Relaxed point defects in Sc6Hf2N7 (P-3m1)

Each is one defect in a periodic cell, named by the atoms that it adds and removes. Nearby atoms may have rearranged, and its site needn't be the most stable one. Unless it was free, the lattice is the bulk crystal's, which may come from another functional.

O in place of one N atom (Hf14N48OSc42), relaxed in r2SCAN:
105
Lattice="6.3783 5.5238 0 1.5946 -8.2857 0 -1.5946 -19.3333 -20.7443" pbc="T T T"
Sc 0.001 -25.742 -19.422
Sc 1.595 -23.016 -19.446
Sc 0.031 -20.272 -19.422
Sc 3.199 -20.253 -19.446
Sc 1.59 -17.501 -19.446
Sc 4.779 -17.484 -19.446
Sc 3.159 -14.747 -19.422
N 0.003 -23.947 -18.163
N 1.584 -21.172 -18.163
N 4.79 -21.179 -18.17
N -0.007 -18.416 -18.17
N 3.189 -18.413 -18.155
N 1.602 -15.643 -18.163
N 4.784 -15.643 -18.169
Sc 0 -22.096 -16.85
Sc 1.598 -19.331 -16.852
Sc 4.781 -19.331 -16.852
Sc 0.002 -16.57 -16.85
Sc 3.189 -16.575 -16.852
Sc 4.784 -13.809 -16.859
Sc 1.594 -13.808 -16.85
N 0 -20.255 -15.557
N 3.189 -20.254 -15.56
N 1.594 -17.491 -15.56
N 4.785 -17.491 -15.56
N 0 -14.73 -15.561
N 3.188 -14.729 -15.557
N 4.785 -11.967 -15.557
Sc 0 -18.413 -14.288
Sc 3.189 -18.412 -14.285
Sc 1.596 -15.65 -14.286
Sc 4.784 -15.649 -14.288
Sc -0.001 -12.888 -14.286
Sc 3.19 -12.889 -14.288
Sc 4.784 -10.128 -14.286
N 1.595 -19.332 -12.932
N 0 -16.57 -12.931
N 3.189 -16.571 -12.932
N 1.594 -13.809 -12.931
N 4.784 -13.809 -12.931
N 3.189 -11.047 -12.932
N 4.784 -8.285 -12.931
Hf 1.594 -17.491 -11.671
Hf -0.001 -14.729 -11.671
Hf 3.189 -14.729 -11.671
Hf 1.594 -11.967 -11.671
Hf 4.783 -11.967 -11.672
Hf 3.189 -9.205 -11.671
Hf 4.783 -6.443 -11.671
Hf 1.595 -15.652 -9.073
Hf 3.19 -12.89 -9.073
Hf 1.595 -10.128 -9.073
Hf 4.784 -10.128 -9.073
Hf 3.19 -7.366 -9.074
Hf 6.379 -7.366 -9.073
Hf 4.784 -4.604 -9.073
N 1.594 -13.81 -7.813
N 3.189 -11.049 -7.812
N 1.595 -8.287 -7.813
N 4.784 -8.286 -7.813
N 3.189 -5.524 -7.812
N 6.378 -5.525 -7.813
N 4.784 -2.763 -7.812
Sc 1.594 -11.968 -6.458
Sc 3.188 -9.207 -6.457
Sc 6.379 -9.207 -6.458
Sc 1.595 -6.446 -6.457
Sc 4.783 -6.445 -6.458
Sc 3.189 -3.683 -6.459
Sc 6.379 -3.682 -6.457
N 1.594 -10.128 -5.187
N 3.19 -7.366 -5.187
N 6.378 -7.366 -5.183
N 1.594 -4.604 -5.184
N 4.785 -4.604 -5.184
N 3.189 -1.841 -5.184
N 6.378 -1.84 -5.187
Sc 1.594 -8.286 -3.886
Sc 4.784 -8.287 -3.894
Sc 3.189 -5.521 -3.892
Sc 6.377 -5.525 -3.894
Sc 1.597 -2.764 -3.892
Sc 4.78 -2.764 -3.892
Sc 6.378 0.001 -3.894
N 1.594 -6.453 -2.575
N 4.776 -6.453 -2.581
N 3.189 -3.683 -2.59
N 6.386 -3.679 -2.575
N 1.588 -0.916 -2.575
N 4.794 -0.923 -2.582
N 6.375 1.851 -2.581
Sc 3.22 -7.348 -1.322
Sc 1.6 -4.612 -1.298
Sc 4.788 -4.595 -1.298
Sc 3.179 -1.842 -1.298
Sc 6.348 -1.823 -1.322
Sc 4.783 0.921 -1.298
Sc 6.378 3.647 -1.322
N 3.178 -5.536 0
N 4.8 -2.766 0.001
N 1.59 -2.746 0.001
O 0 0 0
N 3.173 0.004 -0.001
N 6.383 -0.016 -0.001
N 4.795 2.774 0
